Relaxed surfaces of HfMo6S14Cl12 (C2/m)

Miller indices refer to the conventional cell with roughly a = 20.7 Å, b = 11.8 Å, c = 6.4 Å, beta = 91.5°. A slab's termination, or an adsorbate's site, needn't be the most stable one. Unless it was free, the lattice is the bulk crystal's, which may come from another functional.

A (221) slab (36 Cl, 3 Hf, 18 Mo and 42 S atoms), relaxed in r2SCAN+D4 with the first 54 atoms held:
99
Lattice="11.9286 0 0 -5.5479 16.571 0 0 0 30.6565" pbc="T T F"
Cl 5.909 8.001 12.201
S 6.163 0.809 12.31
S 1.974 8.037 12.49
S -1.274 8.071 12.49
S 0.194 1.96 12.592
Cl 9.451 4.245 12.683
Cl 2.902 4.261 12.66
Mo 4.832 2.675 12.812
Mo 7.514 2.656 12.815
S 6.188 4.643 12.987
Mo 0.366 9.725 13.052
Cl 5.235 11.778 13.13
Cl 0.438 12.204 13.083
S 2.866 9.702 13.186
S -2.143 9.762 13.187
Hf 6.453 13.752 13.837
Cl 4.304 14.995 13.794
Cl -3.326 12.509 13.879
S 3.66 1.231 14.488
S 8.669 1.171 14.486
Cl -4.257 15.726 14.543
Mo 6.159 1.208 14.621
Cl 0.54 15.3 14.591
S 0.337 6.29 14.686
Mo -0.989 8.277 14.858
Mo 1.694 8.258 14.862
Cl 3.623 6.672 15.013
Cl 9.004 6.688 14.991
S 6.332 8.973 15.082
S 4.551 2.896 15.183
S 7.8 2.862 15.184
S 0.363 10.124 15.364
Cl 0.617 2.932 15.473
Cl 6.06 13.055 16.187
S 6.314 5.863 16.296
S -1.124 13.125 16.476
S 2.125 13.091 16.476
S 0.345 7.014 16.578
Cl 3.053 9.315 16.647
Cl -2.327 9.299 16.669
Mo 4.983 7.729 16.798
Mo 7.665 7.71 16.801
S 6.339 9.697 16.973
Mo 0.517 14.779 17.038
Cl 10.933 0.261 17.117
Cl 6.137 0.687 17.069
S -1.992 14.816 17.174
S 3.017 14.756 17.172
Hf 0.223 2.235 17.823
Cl 10.003 3.478 17.781
Cl 2.372 0.992 17.866
Cl 1.442 4.209 18.53
S 8.82 6.225 18.472
S 3.811 6.285 18.474
Cl 0.146 6.609 7.892
Cl 6.269 8.003 7.881
S 10.598 2.82 8.48
S 1.796 2.932 8.478
Mo 0.157 4.594 8.968
S 2.694 4.634 9.144
S 9.599 4.717 9.245
Cl 4.191 10.702 9.729
Hf 5.636 8.895 9.94
Cl 3.672 7.321 9.958
Cl 8.921 6.626 10.268
Cl 7.629 10.127 10.273
S 0.192 1.228 10.712
Mo 1.53 3.207 10.845
Mo 10.773 3.207 10.843
Cl 3.48 1.628 11.017
Cl 8.847 1.612 11.018
S 6.185 3.919 11.108
S 0.189 5.121 11.227
Cl 6.838 14.363 11.551
Mo 6.318 6.248 18.598
S 0.477 11.361 18.696
Mo 1.84 13.333 18.841
Mo -0.852 13.359 18.834
Cl -2.825 11.776 18.927
Cl 3.783 11.727 18.977
S 6.43 14.003 18.963
S 4.743 7.94 19.18
S 7.922 7.914 19.181
S 0.507 15.198 19.344
Cl 6.295 4.115 19.426
Cl -0.159 1.572 20.161
S 6.46 10.891 20.327
S 0.48 12.117 20.579
Cl -2.245 14.429 20.59
Cl 3.215 14.398 20.617
Mo -4.141 12.815 20.715
Mo 5.121 12.803 20.732
S 6.451 14.796 20.842
S -2.958 11.374 22.398
S 3.973 11.36 22.432
Mo 6.473 11.383 22.588
S 4.854 13.047 23.123
S -3.842 13.055 23.103
Cl 6.486 9.31 23.611

A (010) slab (24 Cl, 2 Hf, 12 Mo and 28 S atoms), relaxed in r2SCAN+D4 with the first 20 atoms held:
66
Lattice="6.4385 0 0 -0.5591 20.7196 0 0 0 26.1875" pbc="T T F"
Mo 3.51 4.218 11.481
Mo 2.37 16.502 11.481
S 5.195 2.538 11.768
S 0.685 18.182 11.768
Cl 5.26 8.872 11.913
Cl 0.619 11.848 11.913
S 3.456 1.995 12.652
S 2.424 18.725 12.652
Cl 1.543 4.988 12.781
Cl 4.336 15.731 12.781
Cl 4.616 5.371 13.407
Cl 1.264 15.348 13.407
S 2.703 8.365 13.535
S 3.176 12.355 13.535
Cl 0.899 1.488 14.274
Cl 4.981 19.232 14.274
S 0.964 7.822 14.42
S 4.915 12.897 14.42
Mo 2.649 6.142 14.706
Mo 3.23 14.577 14.706
Cl 2.377 5.258 7.098
Cl 3.502 15.461 7.098
S 3.453 2.013 7.635
S 2.426 18.706 7.635
S 5.201 2.574 8.495
Cl 5.174 8.872 8.456
Cl 0.705 11.847 8.456
S 0.678 18.146 8.495
Mo 3.541 4.265 8.801
Mo 2.338 16.454 8.801
Cl 1.669 0.31 10.148
Mo 3.566 1.907 10.139
S 1.779 3.456 10.068
Hf -0.28 10.36 10.055
S 4.1 17.264 10.068
Mo 2.313 18.813 10.139
Cl 4.21 20.41 10.148
S 5.156 5.38 10.158
S 3.391 6.359 10.162
S 2.488 14.361 10.162
S 0.723 15.34 10.158
Cl 1.712 8.95 10.287
Cl 4.167 11.769 10.287
Cl 4.447 1.409 15.9
Cl 1.433 19.31 15.9
S 2.768 4.001 16.026
S 1.003 4.98 16.029
Mo 2.593 8.453 16.048
Cl 4.49 10.05 16.039
Cl 1.39 10.67 16.039
Mo 3.287 12.266 16.048
S 4.877 15.739 16.029
S 3.112 16.719 16.026
Hf 0 0 16.132
S 4.38 6.904 16.12
S 1.5 13.816 16.12
Mo 2.618 6.094 17.386
Mo 3.262 14.625 17.386
Cl 0.985 1.487 17.731
S 0.958 7.786 17.692
S 4.922 12.933 17.692
Cl 4.895 19.232 17.731
S 2.706 8.347 18.552
S 3.174 12.373 18.552
Cl 3.782 5.101 19.09
Cl 2.098 15.618 19.09

A (100) slab (24 Cl, 2 Hf, 12 Mo and 28 S atoms), relaxed in r2SCAN+D4 with the first 40 atoms held:
66
Lattice="6.4385 0 0 0 11.8134 0 0 0 36.9052" pbc="T T F"
S 4.673 5.907 12.39
S 3.666 0 13.02
Mo 2.929 4.566 13.206
Mo 2.929 7.247 13.206
S 5.425 0 13.999
Cl 4.895 3.266 13.976
Cl 4.895 8.547 13.976
S 1.294 5.907 14.337
Cl 1.823 2.64 14.359
Cl 1.823 9.173 14.359
Mo 3.789 1.341 15.13
Mo 3.789 10.473 15.13
S 3.052 5.907 15.316
S 2.045 0 15.945
S 5.474 1.627 16.81
S 5.474 10.186 16.81
S 3.735 2.512 17.353
S 3.735 9.301 17.353
Mo 3.84 0 17.454
Cl 1.178 4.134 17.86
Cl 1.178 7.679 17.86
Cl 4.702 5.907 17.999
Cl 1.948 0 19.045
Hf 0.28 5.907 19.348
Cl 5.05 0 19.65
Cl 2.295 5.907 20.696
Cl 5.819 4.134 20.836
Cl 5.819 7.679 20.836
Mo 3.158 0 21.242
S 3.262 2.512 21.342
S 3.262 9.301 21.342
S 1.523 1.627 21.885
S 1.523 10.186 21.885
S 4.952 0 22.75
S 3.946 5.907 23.379
Mo 3.208 1.341 23.565
Mo 3.208 10.473 23.565
Cl 5.175 2.64 24.336
Cl 5.175 9.173 24.336
S 5.704 5.907 24.359
Cl 4.952 0 7.745
Cl 1.573 1.697 8.552
Cl 1.573 10.117 8.552
Cl 4.004 5.907 8.877
Hf 0.134 0 9.432
Cl 5.361 1.833 10.687
Cl 5.361 9.981 10.687
Mo 2.911 5.907 10.871
S 3.007 3.389 11.014
S 3.007 8.425 11.014
S 1.253 4.305 11.489
S 1.253 7.509 11.489
Cl 1.35 0 11.697
S 1.571 0 24.695
Cl 2.097 3.282 24.727
Cl 2.097 8.531 24.727
Mo 4.075 4.571 25.497
Mo 4.075 7.242 25.497
S 3.34 0 25.681
S 2.355 5.907 26.445
S 5.811 4.247 27.154
S 5.811 7.567 27.154
S 4.022 3.436 27.717
S 4.022 8.378 27.717
Mo 4.226 5.907 27.824
Cl 4.444 5.907 30.146

A (510) slab (36 Cl, 3 Hf, 18 Mo and 42 S atoms), relaxed in r2SCAN+D4 with the first 50 atoms held:
99
Lattice="6.4385 0 0 -0.2795 31.2978 0 0 0 30.3917" pbc="T T F"
S 2.983 13.691 12.497
S 1.294 3.803 12.583
Cl 0.899 24.46 12.584
S 3.456 26.158 12.643
Cl 4.895 6.414 13.117
Mo 2.879 16.094 13.234
S 3.666 9.813 13.295
S 1.244 14.345 13.302
Hf 0 22.295 13.401
S 3.052 3.479 13.507
S 5.195 30.244 13.501
Mo 3.56 28.496 13.569
Cl 1.823 6.878 13.686
S 5.425 9.489 14.219
S 2.983 18.431 14.16
Cl 5.54 20.13 14.219
S 3.456 30.899 14.306
S 1.244 17.417 14.379
S 4.673 15.595 14.657
Cl 2.016 21.848 14.674
Mo 3.789 7.849 14.843
Mo 2.929 14.06 14.982
Cl 1.668 27.969 15.071
Cl 1.178 0.964 15.321
Cl 4.895 12.578 15.279
Cl 1.823 11.861 15.433
Cl 5.54 23.475 15.392
Cl 4.77 27.769 15.642
Mo 3.789 10.379 15.731
Mo 2.929 16.59 15.87
Cl 4.702 2.591 16.039
S 2.045 8.844 16.056
S 5.474 7.023 16.333
S 2.983 24.838 16.407
Cl 1.178 4.31 16.494
S 1.294 14.951 16.493
S 3.735 6.008 16.553
Cl 4.895 17.562 17.027
Mo 2.879 27.242 17.144
S 3.666 20.96 17.206
S 1.244 25.493 17.212
Hf 0.28 2.145 17.312
S 5.474 10.094 17.411
S 3.052 14.627 17.417
Mo 3.84 8.345 17.479
Cl 1.823 18.025 17.596
S 5.425 20.636 18.13
S 2.983 29.579 18.07
Cl 5.54 31.277 18.129
S 3.735 10.749 18.216
Cl 3.879 5.789 7.437
Cl 1.438 9.642 8.533
Cl 4.858 11.559 8.453
S 3.016 2.615 8.577
Mo 2.839 5.045 9.331
S 1.255 3.253 9.351
Cl 2.424 26.645 9.449
S 3.38 29.96 9.386
Cl 1.515 12.873 9.704
Hf 0.092 10.986 9.965
S 2.935 7.346 10.329
S 5.152 29.616 10.303
S 1.183 6.293 10.496
Cl 5.278 8.796 10.569
S 4.646 4.527 10.676
Mo 3.542 27.967 10.939
Mo 2.926 2.95 11.06
Cl 3.892 16.759 11.315
Cl 4.899 1.447 11.353
Cl 1.831 0.716 11.518
Cl 0.939 21.131 11.547
Cl 5.355 12.33 11.833
Mo 3.514 30.529 11.819
Mo 2.907 5.471 11.97
Cl 1.327 10.173 12.083
S 1.779 28.94 12.081
Cl 4.394 22.809 12.25
S 5.215 27.156 12.437
S 1.219 28.587 18.269
Cl 2.324 1.595 18.482
S 4.66 26.805 18.635
Mo 3.791 18.994 18.74
Mo 2.923 25.22 18.89
Cl 5.803 3.28 19.209
Cl 4.891 23.719 19.173
Cl 1.813 22.989 19.336
Cl 2.691 7.681 19.356
Mo 3.787 21.522 19.632
Mo 2.891 27.779 19.769
S 2.054 19.955 20.042
S 5.486 18.148 20.245
S 1.283 26.128 20.406
S 3.719 17.169 20.452
S 5.48 21.246 21.335
S 3.055 25.778 21.328
Cl 4.004 29.108 21.262
Mo 3.87 19.48 21.396
S 3.712 21.874 22.111
Cl 2.974 18.769 23.408

A (510) slab (36 Cl, 3 Hf, 18 Mo and 42 S atoms), relaxed in r2SCAN+D4 with the first 50 atoms held:
99
Lattice="6.4385 0 0 -0.2795 31.2978 0 0 0 30.3917" pbc="T T F"
S 2.983 13.691 12.497
S 1.294 3.803 12.583
Cl 0.899 24.46 12.584
S 3.456 26.158 12.643
Cl 4.895 6.414 13.117
Mo 2.879 16.094 13.234
S 3.666 9.813 13.295
S 1.244 14.345 13.302
Hf 0 22.295 13.401
S 3.052 3.479 13.507
S 5.195 30.244 13.501
Mo 3.56 28.496 13.569
Cl 1.823 6.878 13.686
S 5.425 9.489 14.219
S 2.983 18.431 14.16
Cl 5.54 20.13 14.219
S 3.456 30.899 14.306
S 1.244 17.417 14.379
S 4.673 15.595 14.657
Cl 2.016 21.848 14.674
Mo 3.789 7.849 14.843
Mo 2.929 14.06 14.982
Cl 1.668 27.969 15.071
Cl 1.178 0.964 15.321
Cl 4.895 12.578 15.279
Cl 1.823 11.861 15.433
Cl 5.54 23.475 15.392
Cl 4.77 27.769 15.642
Mo 3.789 10.379 15.731
Mo 2.929 16.59 15.87
Cl 4.702 2.591 16.039
S 2.045 8.844 16.056
S 5.474 7.023 16.333
S 2.983 24.838 16.407
Cl 1.178 4.31 16.494
S 1.294 14.951 16.493
S 3.735 6.008 16.553
Cl 4.895 17.562 17.027
Mo 2.879 27.242 17.144
S 3.666 20.96 17.206
S 1.244 25.493 17.212
Hf 0.28 2.145 17.312
S 5.474 10.094 17.411
S 3.052 14.627 17.417
Mo 3.84 8.345 17.479
Cl 1.823 18.025 17.596
S 5.425 20.636 18.13
S 2.983 29.579 18.07
Cl 5.54 31.277 18.129
S 3.735 10.749 18.216
Cl 3.871 5.79 7.435
Cl 4.868 11.556 8.438
Cl 1.445 9.638 8.528
S 3.016 2.615 8.577
Mo 2.836 5.045 9.331
S 1.254 3.25 9.351
Cl 2.423 26.645 9.449
S 3.38 29.959 9.386
Cl 1.524 12.863 9.697
Hf 0.093 10.98 9.961
S 2.929 7.345 10.328
S 5.153 29.615 10.303
S 1.18 6.292 10.498
Cl 5.278 8.796 10.554
S 4.644 4.528 10.674
Mo 3.543 27.967 10.939
Mo 2.926 2.949 11.06
Cl 3.896 16.76 11.317
Cl 4.899 1.448 11.353
Cl 1.831 0.716 11.518
Cl 0.939 21.136 11.541
Cl 5.358 12.324 11.817
Mo 3.514 30.528 11.818
Mo 2.906 5.471 11.97
Cl 1.327 10.165 12.079
S 1.779 28.94 12.081
Cl 4.395 22.807 12.243
S 5.215 27.156 12.437
S 1.22 28.586 18.269
Cl 2.323 1.6 18.486
S 4.66 26.806 18.635
Mo 3.791 18.995 18.742
Mo 2.923 25.219 18.89
Cl 5.8 3.281 19.208
Cl 4.892 23.724 19.174
Cl 1.813 22.992 19.336
Cl 2.69 7.681 19.355
Mo 3.788 21.524 19.632
Mo 2.891 27.779 19.77
S 2.057 19.955 20.049
S 5.488 18.148 20.245
S 1.283 26.128 20.406
S 3.721 17.171 20.454
S 5.484 21.25 21.336
S 3.055 25.778 21.328
Cl 4.003 29.107 21.263
Mo 3.879 19.482 21.399
S 3.714 21.876 22.111
Cl 3.087 18.758 23.451
